Relaxed surfaces of Pd4InGe (Pmc21)

Miller indices refer to the conventional cell with roughly a = 4.1 Å, b = 8.1 Å, c = 5.7 Å. A slab's termination, or an adsorbate's site, needn't be the most stable one. Unless it was free, the lattice is the bulk crystal's, which may come from another functional.

A (102) slab (10 Ge, 10 In and 40 Pd atoms), relaxed in r2SCAN with the first 16 atoms held:
60
Lattice="8.0453 0 0 0 10.0387 0 0 0 24.558" pbc="T T F"
Pd 0.421 3.506 10.336
Pd 7.625 8.525 10.336
In 5.108 2.44 11.871
In 2.937 7.46 11.871
Pd 3.673 4.849 12.017
Pd 4.372 9.869 12.017
Pd 2.385 2.309 12.061
Pd 5.66 7.328 12.061
Pd 6.72 4.624 12.342
Pd 1.325 9.643 12.342
Ge 1.166 4.426 12.627
Ge 6.88 9.445 12.627
Pd 7.625 1.875 12.687
Pd 0.421 6.894 12.687
In 2.937 0.81 14.222
In 5.108 5.829 14.222
In 2.98 0.668 7.031
In 5.065 5.687 7.031
Pd 5.671 0.467 7.446
Pd 4.404 3.075 7.382
Pd 2.374 5.486 7.446
Pd 3.642 8.095 7.382
Ge 6.913 2.59 7.845
Pd 1.379 2.716 7.809
Ge 1.133 7.609 7.845
Pd 6.666 7.736 7.809
Pd 0.412 0.026 7.992
Pd 7.633 5.045 7.992
Pd 3.686 1.437 9.637
In 2.966 4.047 9.553
Pd 4.359 6.456 9.637
In 5.079 9.067 9.553
Pd 5.695 3.905 9.709
Pd 2.351 8.924 9.709
Pd 6.753 1.226 10.002
Pd 1.293 6.245 10.002
Ge 1.2 1.045 10.203
Ge 6.845 6.064 10.203
Pd 5.619 0.666 14.418
Pd 4.305 3.239 14.386
Pd 2.426 5.685 14.418
Pd 3.74 8.258 14.386
Pd 1.362 3.008 14.695
Pd 6.684 8.028 14.695
Pd 0.373 0.252 14.948
Ge 6.828 2.867 14.86
Pd 7.673 5.272 14.948
Ge 1.217 7.887 14.86
Pd 3.569 1.737 16.694
Pd 5.721 4.156 16.704
Pd 4.476 6.756 16.694
Pd 2.324 9.175 16.704
In 3.04 4.397 16.816
In 5.005 9.416 16.816
Pd 6.711 1.517 16.902
Pd 1.335 6.536 16.902
Ge 1.124 1.281 17.15
Ge 6.921 6.3 17.15
Pd 0.46 3.714 17.182
Pd 7.586 8.733 17.182

A (001) slab (4 Ge, 4 In and 16 Pd atoms), relaxed in r2SCAN with the first 10 atoms held:
24
Lattice="4.1242 0 0 0 8.0453 0 0 0 25.1686" pbc="T T F"
Pd 2.062 6.72 10.427
Ge 2.062 1.166 10.774
In 0 5.108 11.285
Pd 0 2.385 11.515
Pd 0 7.625 12.277
Pd 2.062 4.372 12.892
Pd 2.062 1.325 13.287
Ge 2.062 6.88 13.635
In 0 2.937 14.146
Pd 0 5.66 14.376
Pd 2.062 4.596 7.269
Ge 2.062 6.97 7.907
Pd 2.062 1.4 8.035
In 0 3.097 8.073
Pd 0 5.809 8.664
Pd 0 0.407 9.495
Pd 2.062 3.629 9.954
Pd 0 0.388 15.028
Pd 2.062 3.935 15.753
Pd 2.062 6.74 16.126
Pd 0 2.466 16.889
Ge 2.062 1.067 16.963
In 0 5.175 17.173
Pd 0 7.813 17.692

A (130) slab (10 Ge, 10 In and 40 Pd atoms), relaxed in r2SCAN:
60
Lattice="5.7218 0 0 0 14.7583 0 0 0 24.0382" pbc="T T F"
In 1.703 9.678 7.246
Ge 1.16 2.302 7.421
Pd 1.843 4.718 7.369
Pd 2.656 14.429 7.447
In 4.575 5.04 7.462
Pd 0.325 7.329 7.517
Pd 3.679 2.435 7.576
Pd 0.835 12.271 7.587
Pd 4.701 9.997 7.74
Ge 4.111 12.459 7.717
Pd 3.246 7.529 7.794
Pd 5.525 0.187 7.856
Pd 2.674 11.102 9.415
Pd 0.357 3.772 9.512
Pd 1.924 1.308 9.576
In 1.677 6.258 9.579
Ge 1.197 13.665 9.626
Pd 0.747 8.902 9.846
Ge 3.945 8.9 9.836
Pd 3.274 4.09 9.946
Pd 3.734 13.753 9.881
In 4.589 1.584 9.963
Pd 4.733 6.506 9.976
Pd 5.52 11.536 10.118
Pd 0.412 0.261 11.746
Pd 2.638 7.645 11.661
In 1.689 2.844 11.764
Pd 1.882 12.586 11.805
Ge 1.107 10.227 11.947
Pd 3.65 10.258 11.964
Pd 0.789 5.428 12.074
Ge 3.968 5.46 12.092
Pd 4.743 3.1 12.234
Pd 3.273 0.667 12.292
In 4.549 12.842 12.274
Pd 5.498 8.042 12.377
Pd 2.659 4.15 13.92
Pd 1.872 9.18 14.062
Pd 0.413 11.597 14.092
In 1.728 14.103 14.075
Pd 0.873 1.933 14.157
Ge 1.084 6.786 14.202
Pd 3.608 6.784 14.193
Ge 4.058 2.021 14.412
In 4.538 9.428 14.459
Pd 3.218 11.914 14.527
Pd 4.785 14.379 14.462
Pd 5.534 4.584 14.624
Pd 2.664 0.741 16.182
Pd 0.385 8.157 16.244
Ge 1.25 3.227 16.321
Pd 1.84 5.689 16.298
Pd 3.696 3.415 16.451
Pd 3.186 8.358 16.521
Pd 0.818 13.252 16.463
Pd 5.516 1.257 16.591
In 1.714 10.646 16.576
Ge 4.021 13.385 16.617
Pd 4.704 10.968 16.669
In 4.564 6.009 16.793

A (011) slab (6 Ge, 6 In and 24 Pd atoms), relaxed in r2SCAN with the first 12 atoms held:
36
Lattice="4.1242 0 0 0 9.8725 0 0 0 27.4405" pbc="T T F"
Ge 2.062 6.275 11.833
Pd 0 8.438 12.139
Pd 0 1.384 12.711
Pd 2.062 3.801 12.681
Ge 2.062 9.832 12.813
Pd 0 5.711 13.144
Pd 2.062 7.601 13.974
In 0 3.358 14.534
Pd 2.062 1.547 14.769
Pd 0 9.411 14.957
Pd 2.062 4.889 15.418
In 0 6.785 15.608
Ge 2.062 2.883 7.375
Pd 0 5.014 7.627
Ge 2.062 6.484 7.976
Pd 0 7.864 7.979
Pd 2.062 0.415 8.06
Pd 0 2.359 8.541
Pd 2.062 4.331 9.431
In 0 9.836 9.786
Pd 2.062 8.018 10.013
Pd 0 6.105 10.309
Pd 2.062 1.512 10.766
In 0 3.452 10.973
Ge 2.062 9.5 16.469
Pd 0 1.856 16.75
Pd 0 4.752 17.363
Pd 2.062 7.012 17.405
Ge 2.062 3.269 17.55
Pd 0 8.925 17.797
Pd 2.062 1.001 18.575
Pd 0 2.846 19.37
Pd 2.062 4.878 19.372
In 0 6.6 19.47
Pd 2.062 8.395 19.809
In 0 0.313 20.282
